Relaxed surfaces of Sc2CrO6 (I-42m)

Miller indices refer to the conventional cell with roughly a = 3.8 Å, c = 14.0 Å. A slab's termination, or an adsorbate's site, needn't be the most stable one. Unless it was free, the lattice is the bulk crystal's, which may come from another functional.

A (103) slab (3 Cr, 18 O and 6 Sc atoms), relaxed in r2SCAN:
27
Lattice="3.8414 0 0 -1.9207 9.0847 0 0 0 23.5202" pbc="T T F"
O 2.667 1.72 7.301
O 0.146 6.896 8.194
O 0.861 3.318 8.332
Cr 1.747 1.892 8.558
O 0.856 0.483 8.694
Sc 2.023 7.579 8.737
Sc 0.16 5.057 9.107
O 2.051 5.689 9.655
O 2.659 2.152 9.938
O 0.96 8.254 10.427
O 0.125 4.524 11.105
O 1.032 0.679 11.624
Sc 0.064 2.566 11.75
Sc 1.985 5.197 11.77
Cr 0.035 8.423 11.76
O -0.889 7.083 11.896
O 2.045 3.238 12.415
O 0.96 8.593 13.093
O 0.738 5.611 13.582
O 0.13 2.074 13.865
Sc 2.08 2.705 14.414
Sc 0.102 0.183 14.783
O -1.065 7.279 14.826
Cr -0.173 5.871 14.962
O 2.781 4.445 15.188
O 2.066 0.867 15.326
O 0.747 6.042 16.219

A (103) slab with H added as an adsorbate (6 Cr, 1 H, 36 O and 12 Sc atoms, net moment 1 μB), relaxed in r2SCAN with the first 28 atoms held:
55
Lattice="7.6828 0 0 -1.9207 9.0847 0 0 0 23.5202" pbc="T T F"
O 2.667 1.72 6.051
O 6.509 1.72 6.051
O 0.146 6.896 6.944
O 3.987 6.896 6.944
O 0.861 3.318 7.082
O 4.702 3.318 7.082
Cr 1.747 1.892 7.308
Cr 5.589 1.892 7.308
O 0.856 0.483 7.444
O 4.697 0.483 7.444
Sc 2.023 7.579 7.487
Sc 5.864 7.579 7.487
Sc 0.16 5.057 7.857
Sc 4.001 5.057 7.857
O 2.051 5.689 8.405
O 5.892 5.689 8.405
O 2.659 2.152 8.688
O 6.5 2.152 8.688
O 0.96 8.254 9.177
O 4.801 8.254 9.177
O 0.125 4.524 9.855
O 3.966 4.524 9.855
O 1.032 0.679 10.374
O 4.873 0.679 10.374
Sc 1.985 5.197 10.52
Sc 5.826 5.197 10.52
Cr 0.035 8.423 10.51
Cr 3.876 8.423 10.51
Sc 0.066 2.568 10.496
Sc 3.904 2.565 10.499
O -0.887 7.082 10.652
O 2.954 7.08 10.652
O 2.051 3.245 11.169
O 5.884 3.237 11.16
O 0.961 8.604 11.846
O 4.803 8.582 11.842
O 0.691 5.561 12.333
O 4.562 5.588 12.352
O 0.14 2.062 12.602
O 3.959 2.095 12.625
Sc 2.07 2.735 13.168
Sc 5.929 2.678 13.152
Sc 0.123 0.176 13.53
Sc 3.919 0.204 13.533
O -0.993 7.336 13.598
O 2.748 7.261 13.594
Cr -0.233 5.836 13.723
Cr 3.673 5.887 13.73
O 6.601 4.386 13.964
O 2.732 4.49 14.044
O 5.901 0.844 14.062
O 2.07 0.915 14.094
O 4.61 6.097 14.97
H 1.505 5.491 15.142
O 0.68 6.005 15.206

A (103) slab with H added as an adsorbate (6 Cr, 1 H, 36 O and 12 Sc atoms, net moment 1 μB), relaxed in r2SCAN with the first 28 atoms held:
55
Lattice="7.6828 0 0 -1.9207 9.0847 0 0 0 23.5202" pbc="T T F"
O 2.667 1.72 6.051
O 6.509 1.72 6.051
O 0.146 6.896 6.944
O 3.987 6.896 6.944
O 0.861 3.318 7.082
O 4.702 3.318 7.082
Cr 1.747 1.892 7.308
Cr 5.589 1.892 7.308
O 0.856 0.483 7.444
O 4.697 0.483 7.444
Sc 2.023 7.579 7.487
Sc 5.864 7.579 7.487
Sc 0.16 5.057 7.857
Sc 4.001 5.057 7.857
O 2.051 5.689 8.405
O 5.892 5.689 8.405
O 2.659 2.152 8.688
O 6.5 2.152 8.688
O 0.96 8.254 9.177
O 4.801 8.254 9.177
O 0.125 4.524 9.855
O 3.966 4.524 9.855
O 1.032 0.679 10.374
O 4.873 0.679 10.374
Sc 1.985 5.197 10.52
Sc 5.826 5.197 10.52
Cr 0.035 8.423 10.51
Cr 3.876 8.423 10.51
Sc 0.074 2.559 10.482
Sc 3.938 2.55 10.485
O 2.987 7.01 10.719
O -0.93 7.108 10.682
O 2.075 3.229 11.182
O 5.92 3.246 11.186
O 0.9 8.641 11.898
O 4.507 8.668 12.111
O 0.8 5.724 12.353
O 4.663 5.394 12.473
O 4.037 2.031 12.648
O 0.173 2.052 12.597
Sc 2.149 2.676 13.141
Sc 2.695 9.083 13.067
Sc 5.996 2.808 13.189
Sc 0.047 0.185 13.542
O -1.109 7.279 13.624
Cr -0.098 5.946 13.743
Cr 3.757 5.688 13.839
O 2.989 7.167 13.753
O 2.714 4.363 14.011
O -0.862 4.454 14.001
O 5.997 0.967 14.195
O 1.803 1.022 14.407
O 0.82 6.214 14.985
O 4.669 5.698 15.112
H 2.175 0.773 15.256

A (103) slab (6 Cr, 36 O and 12 Sc atoms), relaxed in r2SCAN with the first 28 atoms held:
54
Lattice="7.6828 0 0 -1.9207 9.0847 0 0 0 23.5202" pbc="T T F"
O 2.667 1.72 6.051
O 6.509 1.72 6.051
O 0.146 6.896 6.944
O 3.987 6.896 6.944
O 0.861 3.318 7.082
O 4.702 3.318 7.082
Cr 1.747 1.892 7.308
Cr 5.589 1.892 7.308
O 0.856 0.483 7.444
O 4.697 0.483 7.444
Sc 2.023 7.579 7.487
Sc 5.864 7.579 7.487
Sc 0.16 5.057 7.857
Sc 4.001 5.057 7.857
O 2.051 5.689 8.405
O 5.892 5.689 8.405
O 2.659 2.152 8.688
O 6.5 2.152 8.688
O 0.96 8.254 9.177
O 4.801 8.254 9.177
O 0.125 4.524 9.855
O 3.966 4.524 9.855
O 1.032 0.679 10.374
O 4.873 0.679 10.374
Sc 1.985 5.197 10.52
Sc 5.826 5.197 10.52
Cr 0.035 8.423 10.51
Cr 3.876 8.423 10.51
Sc 0.063 2.566 10.499
Sc 3.905 2.566 10.501
O -0.89 7.084 10.645
O 2.954 7.083 10.647
O 2.044 3.239 11.166
O 5.886 3.238 11.165
O 0.962 8.591 11.842
O 4.803 8.592 11.842
O 0.74 5.618 12.329
O 4.577 5.602 12.333
O 0.128 2.075 12.614
O 3.97 2.075 12.616
Sc 2.079 2.705 13.164
Sc 5.921 2.707 13.164
Sc 0.101 0.184 13.533
Sc 3.944 0.182 13.534
O -1.072 7.279 13.571
O 2.784 7.28 13.581
Cr -0.172 5.876 13.709
Cr 3.669 5.867 13.714
O 2.775 4.445 13.941
O 6.632 4.446 13.937
O 2.065 0.864 14.075
O 5.906 0.869 14.076
O 4.59 6.032 14.971
O 0.746 6.057 14.965
